Relaxed structures from a DFT study of MeSO3H adsorbed on amorphous Si3N4 with 4.3 NH2 and 4.3 NH per nm²

They can include metastable forms and reference structures, such as a clean host or a free molecule. Learned potentials proposed many of the starting structures, and made any amorphous part.

A slab (CH32N46O3SSi31), relaxed in r2SCAN+rVV10 with the first 39 atoms held:
114
Lattice="10.7284 0 0 0.5929 10.8538 0 0 0 30" pbc="T T F"
H 2.188 4.547 5
H 5.754 2.33 5.18
H 10.494 4.261 5.169
H 3.997 7.335 5.398
H 6.981 8.052 5.417
H 3.483 2.948 5.589
H 6.258 10.457 5.727
H 5.228 4.859 5.786
Si 1.007 4.577 5.898
H 1.956 8.568 6.009
H 10.335 1.802 6.179
N 3.734 6.919 6.282
Si 5.192 1.868 6.478
N 3.711 2.662 6.536
N 8.811 6.255 6.483
H 2.967 10.382 6.474
N 5.474 0.144 6.553
H 8.732 0.884 6.606
H 11.187 8.916 6.608
N 0.959 6.191 6.706
Si 7.428 7.49 6.714
N 8.138 0.096 6.828
Si 4.791 5.75 6.882
Si 2.231 7.385 6.867
N 10.335 8.554 7.019
N 1.193 3.546 7.276
Si 10.277 6.88 7.401
N 3.258 10.443 7.433
Si 10.619 2.415 7.501
N 6.178 6.616 7.522
Si 6.697 0.455 7.707
N 6.376 2.136 7.84
Si 2.889 3.427 7.774
Si 9.291 9.658 7.783
Si 8.696 4.95 7.914
N 7.897 8.588 7.904
N 9.094 3.269 7.985
N 3.942 4.813 8.137
N 2.371 7.853 8.543
Si 2.264 0.795 8.618
N 0.542 1.14 8.561
Si 3.485 9.26 8.63
Si 7.495 3.03 8.84
N 9.8 5.965 8.784
N 7.274 4.742 8.892
N 3.076 2.266 9.004
N 4.98 8.626 8.996
Si 6.637 8.919 9.037
Si 6.423 6.201 9.217
N 7.102 10.531 9.342
N 9.646 10.527 9.31
Si 3.919 5.093 9.822
N 3.427 10.557 9.809
Si 10.524 0.275 9.895
Si 1.968 7.065 10.101
N 7.023 7.596 10.109
N 5.01 6.281 10.244
N 2.296 5.342 10.274
Si 10.036 5.742 10.442
N 7.785 2.463 10.46
Si 8.426 10.336 10.503
Si 3.655 2.449 10.63
N 4.639 3.794 10.611
Si 4.713 7.942 10.614
N 0.964 9.687 10.603
N 10.527 4.11 10.807
N 0.385 7.049 10.76
N 3.038 7.997 11.134
N 4.74 1.264 11.238
N 10.481 1.363 11.269
Si 9.428 2.779 11.274
Si 4.377 10.705 11.267
Si 1.452 4.26 11.39
Si 10.641 8.576 11.411
N 8.967 8.862 11.356
H 5.048 4.063 11.498
N 8.728 6.021 11.508
Si 7.928 7.511 11.544
Si 6.449 1.771 11.552
N 2.23 2.708 11.601
N 5.243 9.271 11.607
Si 2.144 9.371 11.826
N 7.379 0.378 11.886
Si 1.266 1.402 12.232
H 8.582 5.311 12.219
N 2.939 10.835 12.316
H 5.857 9.135 12.403
H 7.914 10.7 12.741
N 6.213 2.78 12.905
N 9.006 3.244 12.891
N 0.862 8.808 12.868
N 1.5 4.977 12.971
N 7.069 7.652 13.044
H 6.794 3.571 13.129
H 0.84 5.73 13.122
H 5.3 2.853 13.322
H 6.561 6.821 13.332
H 8.456 2.576 13.419
H 9.848 3.436 13.426
H 0.972 8.103 13.582
H 1.424 4.305 13.725
H 2.988 6.68 13.681
N 0.773 1.812 13.84
H 7.658 7.939 13.816
H 4.26 7.927 13.915
H 10.686 1.298 14.152
O 5.34 5.319 14.187
C 3.596 7.219 14.413
H 1.51 1.664 14.52
S 4.623 6.036 15.2
H 2.993 7.723 15.167
O 3.554 4.999 15.803
O 5.325 6.62 16.305
H 3.541 5.13 16.761

A slab (CH32N46O3SSi31), relaxed in r2SCAN+rVV10 with the first 39 atoms held:
114
Lattice="10.7284 0 0 0.5929 10.8538 0 0 0 30" pbc="T T F"
H 2.188 4.547 5
H 5.754 2.33 5.18
H 10.494 4.261 5.169
H 3.997 7.335 5.398
H 6.981 8.052 5.417
H 3.483 2.948 5.589
H 6.258 10.457 5.727
H 5.228 4.859 5.786
Si 1.007 4.577 5.898
H 1.956 8.568 6.009
H 10.335 1.802 6.179
N 3.734 6.919 6.282
Si 5.192 1.868 6.478
N 3.711 2.662 6.536
N 8.811 6.255 6.483
H 2.967 10.382 6.474
N 5.474 0.144 6.553
H 8.732 0.884 6.606
H 11.187 8.916 6.608
N 0.959 6.191 6.706
Si 7.428 7.49 6.714
N 8.138 0.096 6.828
Si 4.791 5.75 6.882
Si 2.231 7.385 6.867
N 10.335 8.554 7.019
N 1.193 3.546 7.276
Si 10.277 6.88 7.401
N 3.258 10.443 7.433
Si 10.619 2.415 7.501
N 6.178 6.616 7.522
Si 6.697 0.455 7.707
N 6.376 2.136 7.84
Si 2.889 3.427 7.774
Si 9.291 9.658 7.783
Si 8.696 4.95 7.914
N 7.897 8.588 7.904
N 9.094 3.269 7.985
N 3.942 4.813 8.137
N 2.371 7.853 8.543
Si 2.275 0.805 8.616
N 0.553 1.151 8.564
Si 3.484 9.263 8.634
Si 7.511 3.017 8.831
N 9.779 5.982 8.782
N 7.266 4.733 8.899
N 3.088 2.284 9.02
N 4.98 8.631 8.989
Si 6.632 8.925 9.036
Si 6.424 6.21 9.209
N 7.113 10.534 9.336
N 9.661 10.529 9.294
Si 3.872 5.125 9.827
N 3.441 10.572 9.798
Si 10.535 0.271 9.895
Si 1.96 7.074 10.101
N 7.004 7.604 10.12
N 5.002 6.285 10.204
N 2.257 5.339 10.271
Si 10.015 5.753 10.436
N 7.769 2.444 10.456
Si 8.449 10.31 10.483
Si 4.72 7.947 10.617
N 0.982 9.686 10.601
Si 3.614 2.465 10.671
N 10.485 4.103 10.732
N 11.11 7.045 10.756
N 4.469 3.912 10.874
H 5.482 3.891 10.883
N 3.043 8.006 11.113
N 4.746 1.296 11.221
N 10.46 1.353 11.268
Si 9.423 2.779 11.266
N 8.996 8.84 11.307
Si 4.382 10.719 11.253
Si 1.373 4.256 11.387
Si 10.662 8.573 11.409
N 8.713 6.031 11.509
Si 7.927 7.528 11.549
Si 6.478 1.704 11.567
N 2.173 2.712 11.603
N 5.26 9.295 11.581
Si 2.163 9.368 11.835
N 7.396 0.318 11.878
H 8.584 5.33 12.232
Si 1.24 1.388 12.25
N 2.95 10.844 12.299
H 5.847 9.192 12.402
H 4.242 4.363 12.458
H 7.941 10.63 12.726
N 6.319 2.696 12.926
N 9.054 3.28 12.888
N 0.875 8.81 12.865
N 1.168 4.921 12.957
H 1.003 5.914 13.026
N 7.122 7.775 13.049
H 7.014 3.394 13.142
H 9.906 3.658 13.304
H 6.263 7.296 13.296
H 5.424 2.843 13.356
H 8.727 2.54 13.498
O 4.045 4.313 13.48
O 4.462 6.732 13.563
H 0.994 8.151 13.621
H 1.769 4.614 13.705
N 0.731 1.736 13.851
H 7.728 7.868 13.853
H 10.709 1.142 14.181
S 4.263 5.562 14.379
H 1.476 1.715 14.536
H 6.596 5.18 14.479
C 5.784 5.191 15.205
O 3.218 5.567 15.357
H 5.688 4.226 15.698
H 5.943 5.978 15.941

A slab (CH32N46O3SSi31), relaxed in r2SCAN+rVV10 with the first 39 atoms held:
114
Lattice="10.7284 0 0 0.5929 10.8538 0 0 0 30" pbc="T T F"
H 2.188 4.547 5
H 5.754 2.33 5.18
H 10.494 4.261 5.169
H 3.997 7.335 5.398
H 6.981 8.052 5.417
H 3.483 2.948 5.589
H 6.258 10.457 5.727
H 5.228 4.859 5.786
Si 1.007 4.577 5.898
H 1.956 8.568 6.009
H 10.335 1.802 6.179
N 3.734 6.919 6.282
Si 5.192 1.868 6.478
N 3.711 2.662 6.536
N 8.811 6.255 6.483
H 2.967 10.382 6.474
N 5.474 0.144 6.553
H 8.732 0.884 6.606
H 11.187 8.916 6.608
N 0.959 6.191 6.706
Si 7.428 7.49 6.714
N 8.138 0.096 6.828
Si 4.791 5.75 6.882
Si 2.231 7.385 6.867
N 10.335 8.554 7.019
N 1.193 3.546 7.276
Si 10.277 6.88 7.401
N 3.258 10.443 7.433
Si 10.619 2.415 7.501
N 6.178 6.616 7.522
Si 6.697 0.455 7.707
N 6.376 2.136 7.84
Si 2.889 3.427 7.774
Si 9.291 9.658 7.783
Si 8.696 4.95 7.914
N 7.897 8.588 7.904
N 9.094 3.269 7.985
N 3.942 4.813 8.137
N 2.371 7.853 8.543
Si 2.203 0.773 8.624
N 0.481 1.076 8.58
Si 3.501 9.251 8.625
Si 7.536 2.994 8.785
N 9.814 5.947 8.784
N 7.285 4.709 8.924
N 3.048 2.229 9.004
N 5.027 8.658 9.035
Si 6.713 8.972 9.095
Si 6.464 6.206 9.217
N 7.017 10.664 9.293
N 9.577 10.43 9.404
Si 3.962 5.042 9.846
N 3.307 10.511 9.829
Si 10.515 0.105 9.959
Si 1.938 7.038 10.122
N 7.112 7.617 10.129
N 8.092 2.142 10.192
Si 7.723 0.407 10.271
N 2.334 5.312 10.294
N 5.063 6.251 10.262
Si 10.043 5.651 10.44
Si 3.634 2.368 10.644
N 4.637 3.695 10.596
Si 4.691 7.907 10.606
N 10.58 4.025 10.771
N 11.09 6.953 10.834
N 0.851 9.526 10.768
N 3.04 7.957 11.148
Si 9.534 2.658 11.163
N 10.524 1.238 11.296
Si 4.183 10.568 11.327
N 4.543 1.109 11.393
H 5.255 3.812 11.393
Si 1.491 4.208 11.402
N 8.63 5.793 11.416
N 2.212 2.623 11.611
Si 7.99 7.354 11.563
Si 10.558 8.41 11.682
N 5.189 9.176 11.715
H 6.158 9.488 11.676
N 7.236 0.295 11.931
Si 2.071 9.23 11.946
H 8.486 5.04 12.081
N 8.961 8.57 12.052
Si 1.257 1.326 12.277
H 8.172 10.298 12.405
N 2.836 10.706 12.401
Si 5.877 1.185 12.465
N 8.938 3.06 12.758
H 6.208 6.238 12.847
N 6.104 2.794 12.971
H 7.041 3.183 13.044
N 1.582 4.917 12.968
N 6.746 7.095 12.968
H 6.08 7.88 13.03
N 0.935 8.6 13.034
H 1.269 5.873 13.061
H 8.624 2.216 13.234
H 9.709 3.415 13.318
H 5.468 3.151 13.669
H 1.27 4.344 13.74
O 5.282 0.331 13.831
H 1.054 7.992 13.826
N 0.757 1.817 13.862
H 7.241 7.081 13.857
H 10.744 1.243 14.25
H 1.521 1.819 14.527
O 6.718 9.181 14.925
S 6.655 10.612 15.048
O 7.281 0.487 15.248
H 4.561 10.538 16.102
C 4.924 0.143 16.341
H 4.835 1.224 16.415
H 5.927 10.583 17.26

A slab (H28N46Si31), relaxed in r2SCAN+rVV10 with the first 39 atoms held:
105
Lattice="10.7284 0 0 0.5929 10.8538 0 0 0 26" pbc="T T F"
H 2.188 4.547 5
H 5.754 2.33 5.18
H 10.494 4.261 5.169
H 3.997 7.335 5.398
H 6.981 8.052 5.417
H 3.483 2.948 5.589
H 6.258 10.457 5.727
H 5.228 4.859 5.786
Si 1.007 4.577 5.898
H 1.956 8.568 6.009
H 10.335 1.802 6.179
N 3.734 6.919 6.282
Si 5.192 1.868 6.478
N 3.711 2.662 6.536
N 8.811 6.255 6.483
H 2.967 10.382 6.474
N 5.474 0.144 6.553
H 8.732 0.884 6.606
H 11.187 8.916 6.608
N 0.959 6.191 6.706
Si 7.428 7.49 6.714
N 8.138 0.096 6.828
Si 4.791 5.75 6.882
Si 2.231 7.385 6.867
N 10.335 8.554 7.019
N 1.193 3.546 7.276
Si 10.277 6.88 7.401
N 3.258 10.443 7.433
Si 10.619 2.415 7.501
N 6.178 6.616 7.522
Si 6.697 0.455 7.707
N 6.376 2.136 7.84
Si 2.889 3.427 7.774
Si 9.291 9.658 7.783
Si 8.696 4.95 7.914
N 7.897 8.588 7.904
N 9.094 3.269 7.985
N 3.942 4.813 8.137
N 2.371 7.853 8.543
Si 2.201 0.772 8.62
N 0.48 1.076 8.579
Si 3.512 9.248 8.629
Si 7.537 2.994 8.78
N 9.817 5.945 8.782
N 7.284 4.71 8.922
N 3.042 2.238 9.01
N 5.033 8.659 9.051
Si 6.72 8.965 9.113
Si 6.47 6.216 9.225
N 7.021 10.66 9.285
N 9.582 10.41 9.413
Si 3.956 5.062 9.838
N 3.3 10.514 9.826
Si 10.513 0.11 9.961
Si 1.953 7.047 10.119
N 8.089 2.135 10.183
N 7.116 7.618 10.155
Si 7.719 0.377 10.291
N 2.331 5.321 10.297
N 5.059 6.256 10.258
Si 10.022 5.654 10.439
Si 3.596 2.404 10.647
N 4.635 3.713 10.615
Si 4.731 7.918 10.648
N 10.568 4.033 10.787
N 11.091 6.949 10.825
N 0.856 9.535 10.787
N 3.05 7.967 11.15
Si 9.516 2.665 11.168
N 10.523 1.247 11.291
Si 4.187 10.58 11.31
N 4.52 1.144 11.374
H 5.158 3.952 11.445
Si 1.474 4.232 11.413
N 8.632 5.794 11.419
N 2.198 2.65 11.625
Si 7.846 7.267 11.69
Si 10.62 8.379 11.674
N 5.175 9.225 11.724
H 6.148 9.498 11.836
N 7.241 0.237 11.924
Si 2.099 9.244 11.954
Si 6.014 1.279 12.136
H 8.522 5.077 12.129
N 8.989 8.474 12.075
Si 1.245 1.342 12.279
H 8.651 9.402 12.35
N 2.841 10.736 12.393
N 8.862 3.019 12.746
H 5.928 6.549 12.897
N 1.583 4.943 12.974
N 6.797 7.047 13.029
N 0.955 8.601 13.041
H 8.534 2.139 13.139
H 1.301 5.907 13.068
N 5.957 2.493 13.281
H 9.606 3.337 13.362
H 5.083 2.927 13.537
H 6.781 3.006 13.564
H 1.249 4.384 13.747
H 6.642 7.823 13.654
H 1.088 7.992 13.83
N 0.74 1.833 13.859
H 10.738 1.25 14.25
H 1.5 1.856 14.528
